Relaxed structures from a DFT study of these cases:
- bis(cyclopentadienyl)ruthenium adsorbed on a full inhibitor layer of butylphosphonic acid (bound by BuPO3H2 → PC4H10O3* + ½ H2; 5.4 per nm²) on bare Cu(111)
- the reaction RuCp2 → C10H9Ru* + H* (by C-H scission; RuCp2 = bis(cyclopentadienyl)ruthenium) at a full inhibitor layer of butylphosphonic acid (bound by BuPO3H2 → PC4H10O3* + ½ H2; 5.4 per nm²) on bare Cu(111)
- the reaction [C4H9O3P]H* + RuCp2 → [C4H9O3P]Ru(C5H5)* + CpH (RuCp2 = bis(cyclopentadienyl)ruthenium) at a full inhibitor layer of butylphosphonic acid (bound by BuPO3H2 → PC4H10O3* + ½ H2; 5.4 per nm²) on bare Cu(111)
- bis(cyclopentadienyl)ruthenium adsorbed on a full inhibitor layer of butylphosphonic acid (bound by BuPO3H2 → PC4H10O3* + ½ H2; 5.4 per nm²), less one molecule per cell, on bare Cu(111)
- the reaction [C4H9O3P]H* + RuCp2 → [C4H9O3P]Ru(C5H5)* + CpH (RuCp2 = bis(cyclopentadienyl)ruthenium) at a full inhibitor layer of butylphosphonic acid (bound by BuPO3H2 → PC4H10O3* + ½ H2; 5.4 per nm²), less one molecule per cell, on bare Cu(111)
- the reaction RuCp2 → C10H9Ru* + H* (by C-H scission; RuCp2 = bis(cyclopentadienyl)ruthenium) at a full inhibitor layer of butylphosphonic acid (bound by BuPO3H2 → PC4H10O3* + ½ H2; 5.4 per nm²), less one molecule per cell, on bare Cu(111)

They can include metastable forms and reference structures, such as a clean host or a free molecule. Learned potentials proposed many of the starting structures, and made any amorphous part.

A slab (C38Cu108H80O21P7Ru), relaxed in r2SCAN+rVV10 with the first 54 atoms held:
255
Lattice="13.0813 0 0 -6.5407 11.3288 0 0 0 32.5" pbc="T T F"
Cu 2.907 0 6
Cu 7.267 0 6
Cu 11.628 0 6
Cu 0.727 1.259 6
Cu 5.087 1.259 6
Cu 9.448 1.259 6
Cu -1.454 2.518 6
Cu 2.907 2.518 6
Cu 7.267 2.518 6
Cu 0.727 3.776 6
Cu 5.087 3.776 6
Cu 9.448 3.776 6
Cu -1.454 5.035 6
Cu 2.907 5.035 6
Cu 7.267 5.035 6
Cu -3.634 6.294 6
Cu 0.727 6.294 6
Cu 5.087 6.294 6
Cu -1.454 7.553 6
Cu 2.907 7.553 6
Cu 7.267 7.553 6
Cu -3.634 8.811 6
Cu 0.727 8.811 6
Cu 5.087 8.811 6
Cu -5.814 10.07 6
Cu -1.453 10.07 6
Cu 2.907 10.07 6
Cu 1.454 0 8.056
Cu 5.814 0 8.056
Cu 10.174 0 8.056
Cu -0.727 1.259 8.056
Cu 3.634 1.259 8.056
Cu 7.994 1.259 8.056
Cu 1.454 2.518 8.056
Cu 5.814 2.518 8.056
Cu 10.174 2.518 8.056
Cu -0.727 3.776 8.056
Cu 3.634 3.776 8.056
Cu 7.994 3.776 8.056
Cu -2.907 5.035 8.056
Cu 1.454 5.035 8.056
Cu 5.814 5.035 8.056
Cu -0.727 6.294 8.056
Cu 3.634 6.294 8.056
Cu 7.994 6.294 8.056
Cu -2.907 7.553 8.056
Cu 1.454 7.553 8.056
Cu 5.814 7.553 8.056
Cu -5.087 8.811 8.056
Cu -0.727 8.811 8.056
Cu 3.634 8.811 8.056
Cu -2.907 10.07 8.056
Cu 1.454 10.07 8.056
Cu 5.814 10.07 8.056
Cu 4.341 0.006 10.084
Cu 2.176 1.23 10.137
Cu 6.534 1.24 10.09
Cu 10.897 1.24 10.091
Cu -0.005 2.507 10.08
Cu 4.341 2.512 10.086
Cu 8.744 2.5 10.117
Cu -2.186 3.792 10.14
Cu 2.171 3.752 10.091
Cu 6.539 3.77 10.092
Cu 0.001 5.039 10.133
Cu 4.367 5.021 10.103
Cu 8.721 5.002 10.101
Cu -2.19 6.285 10.144
Cu 2.169 6.305 10.094
Cu 6.522 6.271 10.095
Cu -0.022 7.527 10.125
Cu 4.367 7.528 10.116
Cu 8.71 7.525 10.077
Cu -2.188 8.798 10.076
Cu 2.196 8.819 10.106
Cu 6.516 8.807 10.13
Cu -4.373 10.045 10.133
Cu -0.01 10.07 10.085
Cu 4.352 10.065 10.135
Cu 2.16 11.316 10.114
Cu 6.541 11.297 10.093
Cu 2.899 5.025 12.045
Cu -1.455 10.09 12.045
Cu 0.739 1.231 12.09
Cu 9.452 1.231 12.142
Cu 5.079 1.275 12.089
Cu 7.287 2.494 12.059
Cu 11.619 2.522 12.076
Cu 0.726 3.747 12.099
Cu 5.076 3.762 12.111
Cu 7.242 4.991 12.107
Cu 9.427 6.233 12.107
Cu 7.226 7.527 12.073
Cu 2.904 7.576 12.123
Cu -3.664 8.723 12.087
Cu 0.723 8.827 12.073
Cu 5.103 11.313 12.108
Cu 2.884 2.494 12.157
Cu 9.456 3.701 12.227
Cu -1.444 5.041 12.196
Cu 5.065 6.241 12.187
Cu 0.791 6.346 12.193
Cu -1.432 7.576 12.173
Cu 5.07 8.797 12.172
Cu 7.281 9.996 12.204
Cu 2.873 10.072 12.179
Cu -3.632 11.286 12.175
Cu 0.66 11.325 12.168
O -0.472 0.957 13.777
O 8.126 5.947 13.77
O -2.58 8.136 13.839
O 9.55 0.047 13.909
O 5.399 2.787 13.895
O -2.633 10.678 13.928
O 4.203 8.546 14.031
O -1.149 5.251 14.212
O 0.496 11.326 14.232
O 2.934 2.373 14.334
O 0.744 3.707 14.297
O 9.105 3.695 14.308
O 4.996 6.142 14.266
O 1.216 6.227 14.257
O 7.151 10.062 14.291
H 1.674 3.382 14.475
P -2.381 9.384 14.711
P 0.271 5.167 14.762
H -0.357 10.158 14.837
P 0.15 0.076 14.866
P 8.396 0.213 14.905
P 4.289 2.795 14.94
P 8.687 5.052 14.889
H 1.994 1.312 15.016
H 8.75 2.411 15.037
H 4.462 4.992 15.004
P 4.816 7.501 14.955
H 6.594 8.785 14.983
H -2.332 5.643 15.055
O -0.909 9.427 15.266
O 6.204 8.008 15.501
O 1.331 0.817 15.584
O 8.489 1.607 15.606
O 4.101 4.211 15.575
O -3.185 5.744 15.596
H 6.658 4.313 15.832
H -4.36 8.779 15.8
H 4.819 10.406 15.799
H 4.733 0.704 15.861
H 1.739 9.398 15.857
H 2.918 6.705 16.084
C 7.505 4.886 16.217
C -3.439 9.252 16.151
C 5.527 11.138 16.195
H 11.515 0.744 16.342
C 4.743 1.714 16.284
C 1.973 10.386 16.268
H -1.482 3.716 16.418
H 7.141 5.899 16.419
C 3.793 7.275 16.413
H 5.792 1.938 16.512
H -3.706 10.27 16.456
C 0.18 5.096 16.551
H 3.014 10.37 16.594
H 3.43 8.268 16.686
H 0.034 2.972 16.89
H -0.313 6.022 16.872
C -0.589 3.862 17.037
H 1.199 5.116 16.952
H -2.555 7.469 16.984
H 0.03 10.77 17.139
H 2.827 1.611 17.293
H 8.441 3.238 17.255
C -2.858 8.462 17.322
H 6.823 9.803 17.297
H 4.829 5.63 17.365
C 3.878 1.789 17.543
C 8.09 4.248 17.48
C 1.072 10.71 17.461
C 6.171 10.659 17.496
C 4.474 6.631 17.62
H -1.958 8.958 17.702
H 8.965 4.822 17.802
H 0.275 0.122 17.893
H 7.88 0.368 17.857
H 5.357 7.219 17.896
H 3.935 2.796 17.975
H 8.297 7.84 18.03
H -2.189 11.102 18.058
H 0.937 8.68 18.152
H 4.545 9.426 18.15
H 10.477 2.51 18.336
H 6.175 3.672 18.273
C -3.886 8.32 18.439
C -1.011 3.971 18.495
H 2.664 5.929 18.549
C 5.14 10.257 18.543
C 4.344 0.749 18.555
C 7.08 4.188 18.617
H -1.663 4.846 18.606
C 1.204 9.663 18.561
H 4.438 11.084 18.705
H 5.387 0.955 18.821
C 3.532 6.544 18.816
H -4.197 9.317 18.774
H 12.006 1.85 18.916
H 6.769 5.205 18.876
H 2.257 9.596 18.858
C 11.345 2.72 18.967
H 3.135 7.542 19.035
H -0.137 4.158 19.131
H -3.09 6.506 19.302
H -0.712 9.948 19.538
H 2.438 0.541 19.571
H 7.929 2.461 19.618
C -3.361 7.517 19.619
H 6.458 9.002 19.717
C 3.497 0.669 19.814
C 0.351 9.965 19.785
C 7.633 3.488 19.851
H 4.54 4.954 19.897
C 5.776 9.844 19.862
H 10.993 2.815 19.997
H 0.348 6.548 20.034
H -2.467 7.976 20.048
C 4.194 5.978 20.063
H 8.519 4.007 20.228
H 0.579 10.958 20.186
H 2.318 3.556 20.258
H 5.064 6.576 20.349
H 6.357 10.665 20.293
H 3.587 1.574 20.417
H -4.104 7.428 20.415
H -2.743 11.155 20.441
H 0.515 9.237 20.58
H 5.024 9.545 20.596
H 6.898 3.451 20.657
H 3.496 5.964 20.901
H 0.038 2.316 20.988
H -1.842 5.391 21.107
C 0.123 6.466 21.088
C 1.977 3.399 21.271
C 0.769 2.742 21.657
C -1.038 5.856 21.656
H 1.87 7.481 22.059
C 0.929 6.962 22.161
Ru 0.733 4.804 22.349
C 2.66 3.801 22.461
H 3.61 4.31 22.508
C 0.697 2.751 23.083
C -0.952 5.978 23.076
C 0.264 6.66 23.389
C 1.866 3.405 23.58
H -0.099 2.334 23.68
H -1.678 5.618 23.788
H 0.616 6.909 24.378
H 2.109 3.568 24.619

A slab (C28Cu108H70O21P7), relaxed in r2SCAN+rVV10 with the first 54 atoms held:
234
Lattice="13.0813 0 0 -6.5407 11.3288 0 0 0 27.5" pbc="T T F"
Cu 2.907 0 6
Cu 7.267 0 6
Cu 11.628 0 6
Cu 0.727 1.259 6
Cu 5.087 1.259 6
Cu 9.448 1.259 6
Cu -1.454 2.518 6
Cu 2.907 2.518 6
Cu 7.267 2.518 6
Cu 0.727 3.776 6
Cu 5.087 3.776 6
Cu 9.448 3.776 6
Cu -1.454 5.035 6
Cu 2.907 5.035 6
Cu 7.267 5.035 6
Cu -3.634 6.294 6
Cu 0.727 6.294 6
Cu 5.087 6.294 6
Cu -1.454 7.553 6
Cu 2.907 7.553 6
Cu 7.267 7.553 6
Cu -3.634 8.811 6
Cu 0.727 8.811 6
Cu 5.087 8.811 6
Cu -5.814 10.07 6
Cu -1.453 10.07 6
Cu 2.907 10.07 6
Cu 1.454 0 8.055
Cu 5.814 0 8.055
Cu 10.174 0 8.055
Cu -0.727 1.259 8.055
Cu 3.634 1.259 8.055
Cu 7.994 1.259 8.055
Cu 1.454 2.518 8.055
Cu 5.814 2.518 8.055
Cu 10.174 2.518 8.055
Cu -0.727 3.776 8.055
Cu 3.634 3.776 8.055
Cu 7.994 3.776 8.055
Cu -2.907 5.035 8.055
Cu 1.454 5.035 8.055
Cu 5.814 5.035 8.055
Cu -0.727 6.294 8.055
Cu 3.634 6.294 8.055
Cu 7.994 6.294 8.055
Cu -2.907 7.553 8.055
Cu 1.454 7.553 8.055
Cu 5.814 7.553 8.055
Cu -5.087 8.811 8.055
Cu -0.727 8.811 8.055
Cu 3.634 8.811 8.055
Cu -2.907 10.07 8.055
Cu 1.454 10.07 8.055
Cu 5.814 10.07 8.055
Cu 4.339 0.005 10.088
Cu 2.172 1.225 10.137
Cu 6.53 1.237 10.091
Cu 10.896 1.235 10.093
Cu -0.007 2.501 10.08
Cu 4.339 2.507 10.087
Cu 8.745 2.497 10.117
Cu 2.168 3.748 10.09
Cu -2.188 3.79 10.139
Cu 6.537 3.767 10.092
Cu -0.003 5.036 10.132
Cu 4.365 5.018 10.104
Cu 8.719 4.999 10.102
Cu -2.192 6.282 10.145
Cu 2.166 6.297 10.086
Cu 6.521 6.268 10.095
Cu -0.024 7.525 10.124
Cu 4.368 7.526 10.113
Cu 8.708 7.523 10.077
Cu -2.19 8.795 10.074
Cu 2.193 8.818 10.102
Cu 6.514 8.805 10.132
Cu -4.375 10.043 10.134
Cu -0.01 10.068 10.083
Cu 4.35 10.062 10.139
Cu 2.159 11.315 10.116
Cu 6.538 11.293 10.097
Cu 2.896 5.021 12.044
Cu -1.454 10.084 12.04
Cu 0.733 1.225 12.094
Cu 9.452 1.227 12.144
Cu 5.079 1.272 12.099
Cu 7.289 2.492 12.056
Cu 11.614 2.521 12.072
Cu 0.717 3.743 12.094
Cu 5.076 3.758 12.111
Cu 7.239 4.987 12.11
Cu 9.423 6.233 12.107
Cu 7.224 7.524 12.072
Cu 2.896 7.569 12.099
Cu -3.664 8.722 12.088
Cu 0.722 8.824 12.073
Cu 5.102 11.311 12.118
Cu 2.878 2.49 12.151
Cu 9.455 3.702 12.23
Cu -1.448 5.042 12.204
Cu 5.06 6.242 12.184
Cu 0.786 6.342 12.186
Cu -1.434 7.575 12.174
Cu 5.061 8.794 12.179
Cu 7.281 9.99 12.207
Cu 2.87 10.065 12.183
Cu -3.63 11.28 12.18
Cu 0.66 11.322 12.167
O -0.462 0.929 13.791
O 8.118 5.946 13.77
O -2.586 8.17 13.832
O 9.547 0.057 13.916
O 5.387 2.74 13.897
O -2.658 10.711 13.951
O 4.273 8.599 14.064
O 7.032 0.013 14.226
O -1.146 5.266 14.23
O 1.231 6.211 14.235
O 2.908 2.37 14.307
O 0.727 3.697 14.276
O 9.139 3.712 14.311
O 5.005 6.169 14.252
O 7.184 10.045 14.298
H 1.655 3.359 14.451
P -2.387 9.411 14.715
P 0.281 5.161 14.755
H -0.362 10.189 14.828
P 0.168 0.051 14.878
P 8.389 0.234 14.905
P 4.259 2.801 14.919
H 4.459 5.018 14.941
P 8.698 5.062 14.89
H 1.997 1.299 15.016
H 8.757 2.432 15.028
P 4.859 7.521 14.963
H 6.655 8.762 14.999
H -2.331 5.677 15.066
O -0.911 9.452 15.257
O 4.073 4.238 15.502
O 6.264 7.98 15.51
O 1.343 0.804 15.595
O 8.475 1.633 15.595
O -3.19 5.783 15.596
H 6.693 4.263 15.839
H -4.321 8.715 15.833
H 4.825 10.394 15.812
H 1.72 9.428 15.88
H 4.528 0.737 15.996
H 2.941 6.755 16.076
C 7.523 4.865 16.221
C -3.425 9.242 16.169
C 5.552 11.106 16.213
C 4.632 1.773 16.332
C 1.951 10.421 16.282
H 11.559 0.719 16.382
H 7.127 5.865 16.422
C 3.83 7.297 16.418
C 0.258 5.083 16.544
H -3.741 10.245 16.47
H 5.693 1.926 16.561
H -1.504 3.831 16.581
H 2.987 10.407 16.622
H 3.491 8.294 16.708
H 0.004 2.961 16.803
H 1.299 5.052 16.885
H -0.171 6.028 16.899
H -2.395 7.532 16.989
C -0.526 3.881 17.073
H 0.001 10.872 17.119
H 2.697 1.957 17.287
H 8.523 3.252 17.257
H 4.832 5.61 17.328
C -2.784 8.492 17.336
H 6.812 9.713 17.283
C 8.135 4.249 17.482
C 6.201 10.594 17.5
C 1.034 10.762 17.46
C 3.755 2.065 17.55
C 4.489 6.607 17.613
H -1.933 9.061 17.723
H 8.987 4.856 17.803
H 0.344 0.028 17.888
H 7.875 0.399 17.881
H 3.896 3.107 17.856
H 5.377 7.173 17.917
H 8.412 7.732 18.024
H 0.771 8.732 18.107
H 4.524 9.441 18.181
H 6.244 3.6 18.281
H 3.901 0.104 18.412
C -3.797 8.245 18.449
H 2.638 5.937 18.476
C 1.095 9.686 18.539
H 10.671 2.58 18.614
C -0.723 3.938 18.582
C 7.13 4.152 18.621
C 5.177 10.229 18.569
C 4.076 1.143 18.718
H -1.29 4.842 18.832
C 3.529 6.491 18.794
H -4.166 9.209 18.823
H 2.138 9.547 18.845
H 4.531 11.091 18.772
H -0.855 1.805 18.92
H 6.779 5.157 18.877
H 5.146 1.214 18.95
C -1.444 2.707 19.11
H 0.251 4.042 19.075
H 3.177 7.49 19.072
H -2.92 6.437 19.249
H -0.804 10.131 19.49
H 8.037 2.459 19.628
C -3.227 7.426 19.597
H 2.184 1.384 19.745
H 6.458 8.873 19.67
H 4.481 4.797 19.759
C 0.248 10.02 19.759
C 7.713 3.479 19.855
C 5.832 9.75 19.857
C 3.254 1.465 19.957
C 4.149 5.808 20.005
H -2.347 7.91 20.029
H 11.456 2.768 20.184
H 8.587 4.026 20.221
H 0.57 10.962 20.213
H 3.445 2.486 20.297
H 6.474 10.526 20.283
H 5.021 6.361 20.364
H -3.958 7.286 20.396
H 0.317 9.242 20.521
H 5.091 9.478 20.611
H 6.986 3.427 20.668
H 3.484 0.791 20.783
H 3.436 5.735 20.828

A slab (C28Cu108H70O21P7), relaxed in r2SCAN+rVV10 with the first 54 atoms held:
234
Lattice="13.0813 0 0 -6.5407 11.3288 0 0 0 27.5" pbc="T T F"
Cu 2.907 0 6
Cu 7.267 0 6
Cu 11.628 0 6
Cu 0.727 1.259 6
Cu 5.087 1.259 6
Cu 9.448 1.259 6
Cu -1.454 2.518 6
Cu 2.907 2.518 6
Cu 7.267 2.518 6
Cu 0.727 3.776 6
Cu 5.087 3.776 6
Cu 9.448 3.776 6
Cu -1.454 5.035 6
Cu 2.907 5.035 6
Cu 7.267 5.035 6
Cu -3.634 6.294 6
Cu 0.727 6.294 6
Cu 5.087 6.294 6
Cu -1.454 7.553 6
Cu 2.907 7.553 6
Cu 7.267 7.553 6
Cu -3.634 8.811 6
Cu 0.727 8.811 6
Cu 5.087 8.811 6
Cu -5.814 10.07 6
Cu -1.453 10.07 6
Cu 2.907 10.07 6
Cu 1.454 0 8.055
Cu 5.814 0 8.055
Cu 10.174 0 8.055
Cu -0.727 1.259 8.055
Cu 3.634 1.259 8.055
Cu 7.994 1.259 8.055
Cu 1.454 2.518 8.055
Cu 5.814 2.518 8.055
Cu 10.174 2.518 8.055
Cu -0.727 3.776 8.055
Cu 3.634 3.776 8.055
Cu 7.994 3.776 8.055
Cu -2.907 5.035 8.055
Cu 1.454 5.035 8.055
Cu 5.814 5.035 8.055
Cu -0.727 6.294 8.055
Cu 3.634 6.294 8.055
Cu 7.994 6.294 8.055
Cu -2.907 7.553 8.055
Cu 1.454 7.553 8.055
Cu 5.814 7.553 8.055
Cu -5.087 8.811 8.055
Cu -0.727 8.811 8.055
Cu 3.634 8.811 8.055
Cu -2.907 10.07 8.055
Cu 1.454 10.07 8.055
Cu 5.814 10.07 8.055
Cu 6.514 1.239 10.145
Cu 10.884 1.242 10.094
Cu -0.003 2.492 10.083
Cu 4.349 2.481 10.115
Cu 8.699 2.501 10.14
Cu 6.544 3.75 10.122
Cu 2.199 3.772 10.101
Cu 10.874 3.77 10.104
Cu -0.017 5.029 10.057
Cu 4.356 5.022 10.074
Cu 8.707 5.001 10.087
Cu -2.194 6.265 10.106
Cu 2.201 6.296 10.128
Cu 6.522 6.277 10.087
Cu -0.005 7.539 10.059
Cu 8.709 7.538 10.067
Cu -2.198 8.792 10.058
Cu 2.192 8.778 10.124
Cu 6.531 8.819 10.128
Cu -4.367 10.048 10.133
Cu -0.005 10.059 10.069
Cu 4.362 10.058 10.118
Cu -2.217 11.322 10.133
Cu 2.166 11.305 10.065
Cu 2.167 1.244 10.172
Cu 4.354 7.558 10.168
Cu -6.536 11.325 10.156
Cu 0.747 3.829 12.01
Cu 11.618 0.001 12.123
Cu 9.405 1.208 12.088
Cu 11.569 2.473 12.052
Cu 5.088 3.743 12.068
Cu 7.241 4.99 12.112
Cu -1.446 5.071 12.149
Cu 2.911 5.065 12.147
Cu 9.463 6.245 12.056
Cu 0.729 6.306 12.09
Cu 5.113 6.278 12.109
Cu -1.414 7.515 12.089
Cu 7.265 7.541 12.067
Cu -3.586 8.717 12.096
Cu 0.69 8.763 12.087
Cu -1.444 10.005 12.055
Cu 2.898 10.024 12.095
Cu 0.674 11.227 12.095
Cu 5.035 1.179 12.236
Cu 0.724 1.291 12.22
Cu 2.904 2.539 12.158
Cu 7.195 2.484 12.216
Cu 9.421 3.717 12.192
Cu 5.12 8.809 12.225
Cu -5.786 10.041 12.2
Cu -3.654 11.266 12.221
Cu 2.866 7.596 12.321
O -0.967 3.637 13.617
O 8.48 0.112 13.714
O 8.106 6.004 13.728
O 4.324 5.46 13.788
O 11.234 0.165 14.038
O 3.115 3.021 14.121
O -3.198 8.342 14.065
O -4.416 10.544 14.07
O 5.763 9.222 14.226
O 4.573 0.996 14.322
O 0.578 1.75 14.264
O 7.129 2.139 14.275
O 9.397 3.905 14.288
O 3.041 7.549 14.361
P -0.071 3.052 14.719
H 1.939 3.738 14.666
P 8.022 1.038 14.848
P 8.905 5.248 14.807
H -2.937 7.018 14.777
P 3.989 6.487 14.894
P -3.648 9.536 14.923
O 1.051 4.101 15.032
H 5.593 7.936 14.95
P 5.301 10.482 14.986
H -2.153 11.064 15.042
P 4.021 2.221 15.052
H 9.388 2.638 15.089
H 6.071 2.769 15.063
H 0.386 0.504 15.168
O -2.932 6.108 15.232
O 5.329 7.093 15.454
O 9.225 1.742 15.558
O 5.229 3.076 15.566
O -2.392 10.219 15.568
H -0.269 11.104 15.827
O 6.514 11.124 15.755
H 11.277 2.125 15.935
H 7.008 4.469 15.959
H 2.524 5.029 16.036
H 7.536 8.62 16.027
H 3.445 9.37 15.97
H 1.298 10.377 16.044
C 0.757 11.327 16.117
C -1.063 2.885 16.188
H 2.407 1.011 16.288
H -1.6 3.835 16.285
C 7.868 5.074 16.253
C 3.358 5.65 16.343
C -4.516 8.825 16.333
C 4.17 10.107 16.33
C 3.062 1.853 16.527
H 7.465 6.072 16.454
H -4.029 7.854 16.469
H 3.638 11.051 16.489
H 2.408 2.723 16.657
H 4.163 4.994 16.69
H 2.166 7.3 17.052
H 8.941 3.501 17.283
H 0.223 1.602 17.357
C 7.374 0.537 17.544
C -0.369 2.511 17.493
C 8.546 4.5 17.495
C 2.881 6.576 17.459
H 5.229 8.655 17.526
H 6.789 1.46 17.632
C 4.834 9.67 17.637
H -5.101 10.458 17.617
C -4.453 9.579 17.658
H 4.383 0.67 17.757
H 8.408 0.81 17.776
C 3.84 1.618 17.818
H 0.322 3.302 17.799
H 9.404 5.125 17.772
H -3.432 9.939 17.823
H 5.69 10.318 17.847
H 4.591 2.406 17.939
H 3.723 7.145 17.86
H 1.406 5.184 18.144
H 10.953 1.534 18.229
H 6.708 3.815 18.366
H 0.882 9.9 18.402
H -0.711 10.615 18.383
C 11.683 2.268 18.593
C 2.215 5.782 18.578
H 2.972 9.155 18.591
C 0.346 10.841 18.563
C 7.576 4.413 18.669
H 7.194 8.337 18.68
H 11.118 3.189 18.772
H -4.23 7.785 18.818
C -4.859 8.684 18.826
C 3.873 9.733 18.817
H 2.158 0.837 18.909
H 7.193 5.415 18.895
H 3.544 10.77 18.946
C 2.917 1.615 19.032
H 2.939 5.067 18.99
H 2.373 2.566 19.062
H 0.913 7.356 19.301
H -0.242 0.834 19.728
H 8.589 2.799 19.7
C 1.659 6.658 19.692
C -0.776 1.774 19.89
C 8.219 3.806 19.908
H 4.815 8.186 20.012
C 0.553 11.313 19.995
C 4.498 9.229 20.109
H 8.157 0.122 20.209
H 6.598 0.942 20.168
H 9.069 4.408 20.242
H 2.448 7.247 20.164
C -4.732 9.383 20.171
H -5.344 10.288 20.205
H 4.205 0.459 20.336
C 3.662 1.407 20.341
H -0.056 2.497 20.284
H -3.697 9.684 20.357
H 5.383 9.815 20.371
H 4.392 2.203 20.507
H 1.179 6.061 20.47
H 11.549 1.601 20.659
H 7.513 3.737 20.738
H 0.157 10.597 20.719
H 3.799 9.29 20.946
H 8.034 8.739 20.994
H 2.979 1.395 21.193
